Relaxed point defects in Cd3ZnTe4 (I-42m)

Each is one defect in a periodic cell, named by the atoms that it adds and removes. Nearby atoms may have rearranged, and its site needn't be the most stable one. Unless it was free, the lattice is the bulk crystal's, which may come from another functional.

Zn in place of one Te atom (Cd18Te23Zn7, charge -3, atomic moments summing to 0.5 μB), relaxed in r2SCAN+rVV10:
48
Lattice="3.2047 -9.614 -6.3956 3.2047 9.614 -6.3956 9.614 -3.2047 6.3956" pbc="T T T"
Cd 6.427 -3.099 -9.633
Cd 6.88 2.619 -9.61
Te 11.093 -1.346 -8.089
Te 7.957 -4.844 -8.002
Te 5.109 4.72 -8.006
Te 4.809 -1.56 -7.91
Zn 7.808 1.49 -7.499
Cd 9.599 -3.086 -6.463
Zn 6.447 -6.317 -6.413
Zn 12.692 -0.079 -6.443
Zn 6.355 0.081 -6.424
Cd 3.321 3.263 -6.42
Cd 15.968 -3.278 -6.345
Zn 6.378 6.309 -6.334
Te 7.968 -7.907 -4.94
Te 4.866 -4.885 -4.868
Te 11.297 -4.832 -4.941
Te 14.308 -1.497 -4.927
Te 8.057 4.85 -4.903
Te 4.97 7.98 -4.861
Te 7.863 -1.573 -4.815
Te 11.363 1.539 -4.834
Te 4.772 1.489 -4.75
Cd 9.625 -6.371 -3.263
Cd 9.647 -0.038 -3.28
Cd 6.449 3.228 -3.29
Cd 12.852 -3.182 -3.225
Cd 5.929 -8.956 -3.144
Cd 6.443 -3.297 -3.139
Cd 3.146 -0.016 -3.066
Cd 12.928 3.058 -3.082
Cd 9.477 6.475 -3.13
Te 11.069 -8.119 -1.562
Te 8.123 1.671 -1.581
Te 11.141 4.716 -1.598
Te 8.219 -4.716 -1.48
Te 4.732 -1.736 -1.489
Te 11.198 -1.636 -1.514
Te 1.619 1.711 -1.454
Cd 6.419 -6.63 -0.328
Cd 12.77 -6.462 -0.024
Zn 9.695 -3.173 0.034
Cd 6.435 -0.006 -0.037
Zn 9.628 3.22 -0.037
Te 11.159 1.703 1.512
Te 11.14 -4.762 1.597
Te 8.09 -1.698 1.557
Cd 9.619 0.02 3.193

One interstitial Cd atom (Cd49Te64Zn16, charge +2), relaxed in r2SCAN+rVV10:
129
Lattice="0 -12.8187 -12.7911 -12.8187 0 -12.7911 12.8187 0 -12.7911" pbc="T T T"
Te 1.529 -11.289 -33.52
Cd 3.2 -9.616 -31.942
Zn 0.121 -12.691 -31.833
Te -1.549 -11.284 -30.427
Te 4.888 -11.298 -30.44
Te 1.52 -7.929 -30.44
Cd 3.205 -12.805 -28.77
Cd -6.408 -9.612 -28.776
Cd 0.014 -9.61 -28.768
Cd 6.395 -9.618 -28.768
Cd 3.2 -6.424 -28.766
Cd -3.202 -12.815 -28.731
Te -4.739 -11.133 -27.106
Te 1.677 -11.141 -27.108
Te 8.115 -11.136 -27.124
Te -1.706 -8.093 -27.124
Te 4.731 -8.088 -27.109
Te 1.682 -4.702 -27.123
Cd 6.257 -12.671 -25.708
Cd 0.146 -6.556 -25.705
Zn -3.2 -9.64 -25.579
Zn 3.204 -9.615 -25.589
Cd 6.409 -6.409 -25.567
Te -8.096 -11.131 -24.052
Te 11.169 -11.105 -24.08
Te -4.757 -8.119 -24.077
Te -1.651 -4.765 -24.099
Te 1.715 -1.65 -24.083
Te -1.686 -11.141 -24.047
Te 4.701 -11.109 -24.006
Te 1.709 -8.118 -24.008
Te 8.096 -8.085 -24.048
Te 4.734 -4.721 -24.049
Cd -9.584 -12.814 -22.372
Cd 9.617 -12.666 -22.391
Cd -6.411 -9.644 -22.372
Cd -0.007 -9.646 -22.375
Cd 6.418 -9.58 -22.375
Cd -3.209 -6.559 -22.382
Cd 3.24 -6.401 -22.378
Cd 0.155 -3.211 -22.402
Cd -3.21 -3.206 -22.258
Te -4.886 -11.303 -20.715
Te 1.525 -11.294 -20.705
Te 7.916 -11.274 -20.693
Te -1.505 -7.955 -20.691
Te -7.946 -7.943 -20.732
Te 4.885 -7.934 -20.706
Te 11.294 -7.925 -20.716
Te -4.904 -4.902 -20.69
Te 1.545 -4.905 -20.695
Te 7.934 -4.885 -20.716
Te -1.499 -1.507 -20.708
Te 4.893 -1.523 -20.717
Zn -6.413 -12.817 -19.186
Zn 6.39 -12.798 -19.172
Cd -3.209 -9.646 -19.177
Cd 3.204 -9.613 -19.177
Cd 9.615 -9.58 -19.178
Zn 0.019 -6.427 -19.171
Zn 6.413 -6.404 -19.192
Cd 3.235 -3.201 -19.18
Zn -6.557 -6.549 -19.031
Cd -3.194 -3.195 -18.982
Te -1.512 -11.297 -17.655
Te 7.92 -7.929 -17.655
Te 4.886 -4.897 -17.657
Te 11.298 -4.889 -17.669
Te 7.93 -1.52 -17.668
Te 4.883 -11.291 -17.647
Te -4.864 -7.942 -17.636
Te 1.528 -7.935 -17.646
Te -7.947 -4.859 -17.634
Te -1.487 -4.917 -17.618
Te -4.916 -1.487 -17.62
Te 1.531 -1.546 -17.639
Cd -0.002 -9.613 -15.986
Cd 3.206 -6.407 -15.983
Cd 9.615 -6.404 -16.02
Cd 6.414 -3.204 -16.023
Cd -9.615 0 -15.984
Cd -3.208 -6.406 -15.945
Cd -6.406 -3.205 -15.946
Cd 0.003 -3.199 -15.941
Te 1.689 -11.129 -14.332
Te -1.673 -8.092 -14.319
Te 4.721 -8.097 -14.33
Te -4.729 -4.728 -14.306
Te 1.684 -4.738 -14.315
Te 8.074 -4.744 -14.346
Te -8.09 -1.669 -14.32
Te -1.681 -1.68 -14.306
Te 4.724 -1.707 -14.335
Te 11.154 -1.667 -14.346
Zn 9.613 -3.204 -12.904
Cd 0.014 -12.803 -12.812
Zn -3.21 -9.585 -12.79
Zn 3.204 -9.613 -12.792
Cd -0.005 -6.406 -12.769
Cd 6.394 -6.423 -12.808
Zn -9.584 -3.208 -12.793
Zn -3.205 -3.204 -12.776
Zn 3.176 -3.198 -12.788
Cd -6.407 -0.002 -12.768
Cd -0.002 0 -12.774
Te 1.687 -8.095 -11.262
Te 4.7 -4.754 -11.285
Te -1.684 -4.724 -11.257
Te -4.725 -1.684 -11.256
Te 1.675 -1.686 -11.255
Te 8.058 -1.645 -11.307
Cd 0.004 -9.582 -9.58
Cd -3.204 -6.397 -9.587
Cd 3.173 -6.408 -9.583
Cd -6.398 -3.204 -9.586
Cd -0.012 -3.204 -9.585
Cd 6.263 -3.205 -9.595
Cd -3.205 -0.009 -9.588
Cd 3.172 -0.007 -9.584
Te 1.515 -4.885 -7.924
Te -1.526 -1.524 -7.924
Te 4.865 -1.505 -7.901
Zn 0 -6.411 -6.395
Cd -3.206 -3.204 -6.397
Cd 3.169 -3.204 -6.388
Zn -0.007 -0.004 -6.401
Te 1.52 -1.509 -4.864
Cd -0.004 -3.205 -3.231
Cd -3.205 -0.005 -3.228

One interstitial Zn atom (Cd48Te64Zn17, charge +2), relaxed in r2SCAN+rVV10:
129
Lattice="0 -12.8187 -12.7911 -12.8187 0 -12.7911 12.8187 0 -12.7911" pbc="T T T"
Cd 3.198 -12.801 -35.153
Te 1.516 -11.28 -33.497
Zn -0.005 -12.795 -31.959
Cd 3.185 -9.61 -31.945
Te -1.55 -11.279 -30.43
Te 4.883 -11.284 -30.436
Te 1.517 -7.889 -30.438
Cd -9.615 -12.813 -28.77
Cd 3.193 -12.799 -28.777
Cd 0.08 -9.661 -28.846
Te -4.746 -11.155 -27.12
Te 1.666 -11.128 -27.09
Te 8.089 -11.119 -27.11
Te 4.735 -8.079 -27.106
Te -1.705 -8.039 -27.085
Te 1.704 -4.69 -27.141
Cd 6.409 -12.777 -25.577
Zn -3.213 -9.731 -25.573
Zn 3.228 -9.609 -25.589
Zn -3.223 -6.364 -25.567
Cd 0.17 -6.388 -25.555
Te -8.096 -11.126 -24.064
Te -4.72 -8.058 -24.061
Te -1.693 -4.726 -24.051
Te 1.683 -1.671 -24.063
Te -1.672 -11.146 -24.031
Te 4.72 -11.126 -24.043
Te 11.131 -11.112 -24.046
Te 1.713 -8.118 -24.016
Te 8.09 -8.087 -24.048
Te 4.73 -4.715 -24.048
Cd 3.203 -12.813 -22.38
Cd 9.615 -12.772 -22.377
Cd 0.015 -9.634 -22.362
Cd 6.415 -9.607 -22.385
Cd 12.813 -9.602 -22.372
Cd 3.24 -6.396 -22.38
Cd 6.403 -3.195 -22.375
Cd -6.544 -9.692 -22.25
Cd -3.2 -6.403 -22.21
Cd 0.127 -3.088 -22.238
Te -4.86 -11.287 -20.711
Te 1.533 -11.297 -20.707
Te 7.923 -11.285 -20.709
Te -1.494 -7.963 -20.683
Te -7.965 -7.889 -20.69
Te 4.881 -7.941 -20.717
Te 11.287 -7.921 -20.719
Te 1.541 -4.911 -20.696
Te 7.931 -4.879 -20.727
Te -4.916 -4.849 -20.682
Te -1.559 -1.503 -20.696
Te 4.88 -1.514 -20.715
Zn -6.427 -12.8 -19.184
Zn -0.003 -12.814 -19.187
Zn 6.408 -12.814 -19.182
Cd 3.204 -9.61 -19.172
Cd 9.613 -9.604 -19.202
Zn 6.406 -6.403 -19.223
Cd -9.619 -3.196 -19.169
Cd 3.198 -3.176 -19.168
Cd -3.211 -9.605 -19.132
Zn -6.418 -6.399 -19.147
Zn -0.002 -6.404 -19.147
Cd -3.206 -3.201 -19.13
Te -1.511 -11.293 -17.653
Te 4.881 -11.302 -17.657
Te 7.893 -7.948 -17.677
Te 4.873 -4.913 -17.668
Te 11.321 -4.845 -17.678
Te 7.96 -1.497 -17.667
Te -4.892 -7.916 -17.641
Te 1.52 -7.936 -17.649
Te -7.932 -4.867 -17.644
Te -1.521 -4.887 -17.639
Te -4.901 -1.514 -17.645
Te 1.511 -1.507 -17.645
Cd 9.593 -6.381 -16.146
Cd 6.28 -3.085 -16.116
Cd -3.204 -12.774 -15.977
Cd -6.411 -9.601 -15.98
Cd -0.006 -9.607 -15.972
Cd 6.396 -9.636 -15.995
Cd -9.582 -6.405 -15.979
Cd -3.207 -6.403 -15.965
Cd 3.167 -6.396 -15.982
Cd -6.406 -3.199 -15.967
Cd -0.004 -3.197 -15.98
Cd -3.206 -0.025 -15.978
Te 4.693 -8.115 -14.352
Te 1.679 -11.136 -14.319
Te -1.681 -8.085 -14.318
Te -4.731 -4.723 -14.314
Te 1.667 -4.724 -14.317
Te 8.078 -4.729 -14.304
Te -8.094 -1.67 -14.317
Te -1.684 -1.683 -14.317
Te 4.724 -1.665 -14.3
Te 11.15 -1.649 -14.332
Cd -0.006 -12.779 -12.766
Zn -3.209 -9.594 -12.788
Zn 3.17 -9.606 -12.78
Cd -6.402 -6.4 -12.775
Cd -0.018 -6.4 -12.778
Cd 6.223 -6.403 -12.776
Zn -9.593 -3.196 -12.783
Zn -3.209 -3.205 -12.788
Zn 3.171 -3.196 -12.796
Zn 9.609 -3.062 -12.785
Cd -6.412 -0.022 -12.765
Cd -0.007 -0.025 -12.782
Te 1.668 -8.084 -11.257
Te -1.69 -4.716 -11.257
Te -4.728 -1.689 -11.254
Te 1.682 -1.679 -11.252
Te 4.686 -4.682 -11.22
Te 8.073 -1.649 -11.236
Cd -3.207 -6.403 -9.601
Cd 3.159 -6.403 -9.585
Cd -0.009 -3.204 -9.595
Cd 6.395 -3.172 -9.566
Cd -3.212 -0.023 -9.591
Te 1.515 -4.864 -7.918
Te -1.52 -1.515 -7.93
Te 4.872 -1.509 -7.912
Zn -0.005 -6.403 -6.418
Cd -3.21 -3.197 -6.428
Te 1.524 -1.503 -4.866
Cd 0.01 -3.168 -3.204

Te in place of one Cd atom (Cd47Te65Zn16, charge +2), relaxed in r2SCAN+rVV10:
128
Lattice="0 -12.8187 -12.7911 -12.8187 0 -12.7911 12.8187 0 -12.7911" pbc="T T T"
Te 1.52 -11.3 -33.493
Zn -0.002 -12.816 -31.942
Cd -3.204 -9.611 -31.943
Te 4.882 -11.306 -30.458
Te 1.516 -7.936 -30.458
Te -1.522 -11.295 -30.438
Cd 3.201 -12.811 -28.774
Cd -6.39 -9.616 -28.774
Cd 0.007 -9.615 -28.775
Cd -3.197 -6.426 -28.774
Te -4.718 -11.133 -27.116
Te 1.679 -11.139 -27.118
Te 8.06 -11.147 -27.136
Te -1.679 -8.095 -27.116
Te 4.729 -8.093 -27.122
Te 1.683 -4.758 -27.129
Cd -6.365 -12.816 -25.576
Cd 0.001 -12.817 -25.577
Zn -3.199 -9.614 -25.581
Zn 3.199 -9.619 -25.597
Cd -6.406 -6.406 -25.556
Cd 0.005 -6.444 -25.58
Zn -9.532 -9.532 -25.489
Zn -3.284 -3.286 -25.489
Te -1.681 -11.133 -24.061
Te 4.718 -11.13 -24.06
Te -4.723 -8.092 -24.058
Te 1.69 -8.102 -24.058
Te -8.061 -11.137 -24.049
Te 11.056 -11.052 -23.998
Te 8.095 -8.097 -24.046
Te -1.676 -4.753 -24.05
Te 4.727 -4.724 -24.044
Te 1.768 -1.769 -23.992
Cd -3.194 -12.809 -22.394
Cd -6.384 -9.595 -22.363
Cd -0.004 -9.617 -22.394
Cd 6.384 -9.617 -22.387
Cd -9.594 -6.383 -22.365
Cd -3.219 -6.429 -22.367
Cd 3.198 -6.43 -22.388
Cd -6.429 -3.219 -22.365
Cd -9.549 -12.749 -22.319
Cd -12.744 -9.546 -22.315
Cd -0.072 -3.266 -22.309
Cd -3.272 -0.065 -22.318
Te -4.877 -11.299 -20.723
Te 1.531 -11.29 -20.735
Te 7.926 -11.27 -20.711
Te -7.933 -7.933 -20.725
Te -1.517 -7.937 -20.724
Te 4.886 -7.929 -20.719
Te 11.274 -7.926 -20.713
Te -4.883 -4.884 -20.725
Te 1.546 -4.89 -20.711
Te 7.932 -4.889 -20.722
Te -1.523 -1.514 -20.7
Te 4.892 -1.545 -20.712
Zn -6.406 -12.808 -19.194
Zn 0.005 -12.816 -19.233
Cd -9.6 -9.6 -19.172
Cd -3.215 -9.6 -19.201
Cd 3.201 -9.616 -19.196
Zn -6.408 -6.409 -19.199
Zn -0.009 -6.411 -19.192
Zn 6.409 -6.408 -19.189
Cd -9.597 -3.216 -19.201
Cd -3.22 -3.217 -19.17
Cd 3.204 -3.202 -19.15
Te -1.51 -11.3 -17.682
Te 4.897 -11.281 -17.664
Te -4.887 -7.928 -17.668
Te 1.536 -7.921 -17.664
Te 7.926 -7.922 -17.652
Te -7.926 -4.889 -17.668
Te -1.513 -4.88 -17.666
Te 4.895 -4.893 -17.652
Te 11.285 -4.894 -17.667
Te -4.88 -1.51 -17.665
Te 7.926 -1.538 -17.668
Te 1.52 -1.519 -17.647
Cd -3.251 -12.758 -16.06
Cd -12.747 -3.259 -16.059
Cd -6.432 -9.599 -16.026
Cd -0.064 -9.555 -16.05
Cd -9.595 -6.433 -16.023
Cd -3.219 -6.384 -16.022
Cd 3.201 -6.39 -15.981
Cd -6.382 -3.22 -16.024
Cd -0.006 -3.199 -15.983
Cd 6.393 -3.198 -15.985
Cd -9.555 -0.064 -16.049
Cd -3.2 -0.004 -15.98
Te 1.795 -11.022 -14.388
Te 11.031 -1.794 -14.388
Te -1.681 -8.059 -14.333
Te 4.735 -8.084 -14.335
Te -4.725 -4.725 -14.328
Te 1.682 -4.72 -14.326
Te 8.089 -4.729 -14.338
Te -8.054 -1.676 -14.334
Te -1.677 -1.677 -14.325
Te 4.719 -1.684 -14.328
Zn -3.284 -9.549 -12.9
Zn -9.537 -3.274 -12.895
Cd -6.409 -6.409 -12.827
Cd -0.003 -6.368 -12.786
Zn -3.197 -3.197 -12.805
Zn 3.201 -3.203 -12.79
Cd 6.369 0 -12.792
Te 1.682 -8.059 -11.26
Te -1.687 -4.712 -11.264
Te 4.728 -4.723 -11.267
Te -4.711 -1.687 -11.264
Te 1.685 -1.683 -11.271
Te 8.065 -1.678 -11.261
Cd -3.198 -6.387 -9.599
Cd -6.384 -3.196 -9.595
Cd 0.01 -3.197 -9.602
Cd 3.202 -0.006 -9.607
Te 1.521 -4.878 -7.932
Te -1.523 -1.524 -7.941
Te 4.883 -1.516 -7.933
Zn 0.012 -6.406 -6.403
Cd -3.199 -3.202 -6.413
Zn 6.407 -0.008 -6.401
Te 1.522 -1.513 -4.891
Te 0.002 0.001 -0.006

Te in place of one Zn atom (Cd48Te65Zn15, charge +2), relaxed in r2SCAN+rVV10:
128
Lattice="0 -12.8187 -12.7911 -12.8187 0 -12.7911 12.8187 0 -12.7911" pbc="T T T"
Te 1.706 -11.104 -33.691
Te 4.914 -11.298 -30.451
Te 1.521 -7.905 -30.45
Te -1.678 -11.145 -30.264
Cd 3.318 -12.735 -28.678
Cd 0.097 -9.507 -28.672
Te -4.752 -11.114 -27.094
Te 1.681 -11.148 -27.08
Te 8.09 -11.142 -27.124
Te -1.7 -8.071 -27.093
Te 4.728 -8.091 -27.115
Te 1.678 -4.728 -27.124
Cd 6.413 -12.799 -25.575
Zn -3.202 -9.617 -25.563
Zn 3.22 -9.602 -25.565
Cd -6.41 -6.408 -25.574
Cd 0.022 -6.406 -25.575
Cd 6.407 -6.41 -25.577
Cd -0.001 -12.816 -25.52
Te -8.073 -11.108 -24.075
Te 11.138 -11.134 -24.094
Te -4.725 -8.091 -24.057
Te 1.682 -8.097 -24.052
Te 8.095 -8.095 -24.059
Te -1.703 -4.74 -24.075
Te 4.723 -4.723 -24.06
Te 1.689 -1.676 -24.095
Te -1.688 -11.129 -24.038
Te 4.726 -11.139 -24.049
Cd 9.518 -12.735 -22.486
Cd 0.093 -3.301 -22.49
Cd 3.198 -12.81 -22.377
Cd -6.386 -9.617 -22.379
Cd 0.008 -9.617 -22.375
Cd 6.394 -9.594 -22.4
Cd -3.196 -6.429 -22.384
Cd 3.227 -6.428 -22.405
Te -1.701 -1.705 -20.901
Te -4.909 -4.909 -20.752
Te -4.875 -11.293 -20.72
Te 1.523 -11.295 -20.718
Te 7.911 -11.294 -20.72
Te -7.91 -7.91 -20.747
Te -1.526 -7.941 -20.721
Te 4.883 -7.936 -20.717
Te 11.292 -7.907 -20.718
Te 1.527 -4.909 -20.722
Te 7.936 -4.882 -20.714
Te 4.907 -1.524 -20.716
Cd 9.516 -9.516 -19.268
Cd 3.297 -3.3 -19.264
Cd -3.199 -9.617 -19.171
Cd 3.195 -9.616 -19.187
Zn -6.409 -6.409 -19.181
Zn -0.004 -6.439 -19.193
Zn 6.409 -6.41 -19.206
Cd -9.618 -3.198 -19.171
Te 0.002 0.001 -19.178
Cd -9.508 -9.507 -19.093
Cd -3.312 -3.307 -19.104
Te -1.517 -11.299 -17.663
Te 4.88 -11.295 -17.661
Te -4.889 -7.931 -17.663
Te 1.518 -7.932 -17.66
Te -7.931 -4.889 -17.664
Te -1.528 -4.912 -17.663
Te 11.299 -4.88 -17.656
Te -4.916 -1.524 -17.664
Te 7.94 -1.52 -17.656
Te 7.91 -7.908 -17.63
Te 4.91 -4.91 -17.632
Te 1.669 -1.686 -17.465
Cd -3.196 -12.809 -15.996
Cd -6.391 -9.592 -15.973
Cd -0.008 -9.616 -16
Cd 6.383 -9.618 -15.991
Cd -9.592 -6.392 -15.972
Cd -3.228 -6.426 -15.974
Cd 3.196 -6.431 -15.989
Cd 9.624 -6.386 -15.987
Cd -6.428 -3.228 -15.976
Cd 6.437 -3.2 -15.991
Cd -0.109 -3.321 -15.871
Cd -3.323 -0.096 -15.881
Te 1.683 -11.133 -14.343
Te -1.678 -8.089 -14.334
Te 4.729 -8.085 -14.321
Te -4.731 -4.729 -14.323
Te 1.7 -4.749 -14.301
Te 8.091 -4.731 -14.319
Te -8.088 -1.675 -14.336
Te -1.685 -1.674 -14.28
Te 4.754 -1.707 -14.301
Te 11.139 -1.68 -14.341
Cd 0.002 -12.814 -12.839
Zn -3.221 -9.599 -12.822
Zn 3.198 -9.618 -12.818
Cd -0.024 -6.412 -12.782
Zn -9.598 -3.216 -12.824
Zn -3.23 -3.218 -12.766
Zn 3.199 -3.2 -12.771
Zn 9.621 -3.197 -12.819
Cd -6.415 -0.019 -12.783
Te 1.705 -8.073 -11.284
Te -1.684 -4.721 -11.257
Te 4.723 -4.726 -11.265
Te -4.729 -1.678 -11.253
Te 8.077 -1.707 -11.282
Te 1.686 -1.687 -11.248
Cd -0.088 -9.509 -9.694
Cd -9.513 -0.077 -9.689
Cd -3.228 -6.391 -9.611
Cd 3.198 -6.388 -9.589
Cd -6.396 -3.227 -9.607
Cd -0.007 -3.199 -9.582
Cd 6.385 -3.198 -9.591
Cd -3.198 -0.005 -9.584
Te 1.526 -4.876 -7.928
Te -1.523 -1.523 -7.925
Te 4.875 -1.524 -7.93
Zn 0.001 -6.371 -6.398
Cd -3.198 -3.198 -6.393
Zn -6.371 0.001 -6.399
Zn 0 0.001 -6.4
Zn 6.371 0.001 -6.4
Te 1.519 -1.516 -4.872
Cd 0.011 -3.196 -3.207
Cd 3.2 -0.005 -3.207

One Zn vacancy (Cd48Te64Zn15, charge -2), relaxed in r2SCAN+rVV10:
127
Lattice="0 -12.8187 -12.7911 -12.8187 0 -12.7911 12.8187 0 -12.7911" pbc="T T T"
Cd -0.002 -12.815 -38.304
Cd 3.125 -12.709 -35.099
Cd 0.109 -9.683 -35.103
Te 1.411 -11.4 -33.385
Cd 3.135 -9.684 -32.072
Zn 0.002 -6.452 -31.98
Cd -3.121 -9.693 -31.852
Te -1.384 -11.433 -30.579
Te 4.857 -11.307 -30.449
Te 1.515 -7.966 -30.447
Cd -3.12 -12.71 -28.857
Cd -0.108 -9.699 -28.853
Cd -9.605 -12.81 -28.77
Cd -6.391 -9.609 -28.78
Cd 6.388 -9.64 -28.797
Cd -3.205 -6.425 -28.777
Cd 3.18 -6.433 -28.794
Cd -0.007 -3.21 -28.77
Te 1.686 -11.141 -27.164
Te -4.723 -11.148 -27.12
Te 8.092 -11.134 -27.111
Te -1.67 -8.096 -27.117
Te 4.728 -8.093 -27.115
Te 1.685 -4.728 -27.111
Cd -6.408 -12.813 -25.573
Zn -3.207 -9.612 -25.592
Zn 3.18 -9.639 -25.612
Zn 9.639 -9.638 -25.558
Cd -6.408 -6.41 -25.574
Cd -0.005 -6.409 -25.571
Cd 6.409 -6.41 -25.572
Zn -3.207 -3.21 -25.578
Zn 3.18 -3.18 -25.559
Te -8.097 -11.14 -24.053
Te -1.675 -11.143 -24.066
Te 4.727 -11.128 -24.056
Te 1.692 -8.095 -24.056
Te 8.098 -8.097 -24.051
Te 4.722 -4.722 -24.052
Te 11.136 -11.133 -24.003
Te -4.724 -8.094 -24.047
Te -1.675 -4.72 -24.048
Te 1.683 -1.681 -24.007
Cd -3.209 -12.813 -22.394
Cd -6.424 -9.612 -22.383
Cd -0.005 -9.609 -22.391
Cd 6.435 -9.639 -22.363
Cd -9.61 -6.423 -22.382
Cd -3.205 -6.394 -22.384
Cd 3.182 -6.387 -22.366
Cd 9.639 -6.432 -22.363
Cd -6.393 -3.206 -22.382
Cd 6.384 -3.18 -22.362
Cd -0.102 -3.125 -22.303
Cd -3.123 -0.105 -22.302
Te -4.89 -11.299 -20.72
Te 1.529 -11.292 -20.722
Te 7.974 -11.298 -20.715
Te 11.299 -7.97 -20.716
Te -7.936 -7.938 -20.708
Te -1.523 -7.93 -20.717
Te 4.887 -7.933 -20.729
Te -4.88 -4.883 -20.709
Te 1.521 -4.851 -20.717
Te 7.933 -4.886 -20.73
Te 4.844 -1.52 -20.718
Te -1.409 -1.412 -20.588
Cd -3.133 -3.135 -19.287
Cd -3.213 -9.61 -19.184
Cd 3.213 -9.607 -19.171
Zn -6.408 -6.41 -19.191
Zn -0.001 -6.369 -19.19
Zn 6.409 -6.409 -19.187
Cd -9.605 -3.21 -19.182
Cd 9.607 -3.214 -19.172
Zn -6.364 0.001 -19.189
Zn 6.367 -0.003 -19.192
Cd 3.122 -3.126 -19.067
Te 1.392 -1.385 -17.785
Te -1.521 -11.297 -17.652
Te 4.899 -11.3 -17.659
Te 1.52 -7.922 -17.658
Te 7.94 -7.935 -17.671
Te -1.514 -4.856 -17.658
Te 4.883 -4.881 -17.673
Te 11.302 -4.897 -17.658
Te -4.851 -1.516 -17.658
Te 7.924 -1.519 -17.66
Te -4.888 -7.929 -17.646
Te -7.927 -4.891 -17.646
Cd 0.106 -3.12 -16.068
Cd 3.133 -0.116 -16.061
Cd 0.009 -9.607 -15.98
Cd -3.179 -6.385 -16.003
Cd 3.21 -6.392 -15.988
Cd -6.385 -3.18 -16.005
Cd 6.4 -3.212 -15.991
Cd 9.607 -0.009 -15.979
Te -1.68 -1.68 -14.37
Te 1.675 -11.145 -14.313
Te -1.684 -8.09 -14.32
Te 4.733 -8.086 -14.332
Te -4.726 -4.728 -14.323
Te 1.673 -4.721 -14.33
Te 8.09 -4.732 -14.328
Te -8.089 -1.686 -14.32
Te 4.732 -1.676 -14.324
Te 11.145 -1.674 -14.312
Zn 3.211 -9.609 -12.791
Cd 0.006 -6.405 -12.786
Zn -3.18 -3.181 -12.82
Zn 3.209 -3.208 -12.8
Cd 0.005 0 -12.85
Cd 6.414 -0.006 -12.778
Te 1.681 -8.093 -11.265
Te -1.689 -4.724 -11.264
Te 4.728 -4.726 -11.256
Te -4.725 -1.693 -11.264
Te 1.679 -1.679 -11.273
Te 8.103 -1.678 -11.256
Cd 0.008 -3.211 -9.599
Cd 3.214 -0.006 -9.601
Te 1.525 -4.89 -7.924
Te -1.527 -1.528 -7.932
Te 4.893 -1.522 -7.925
Zn 0 0 -6.399
Te 1.523 -1.522 -4.86
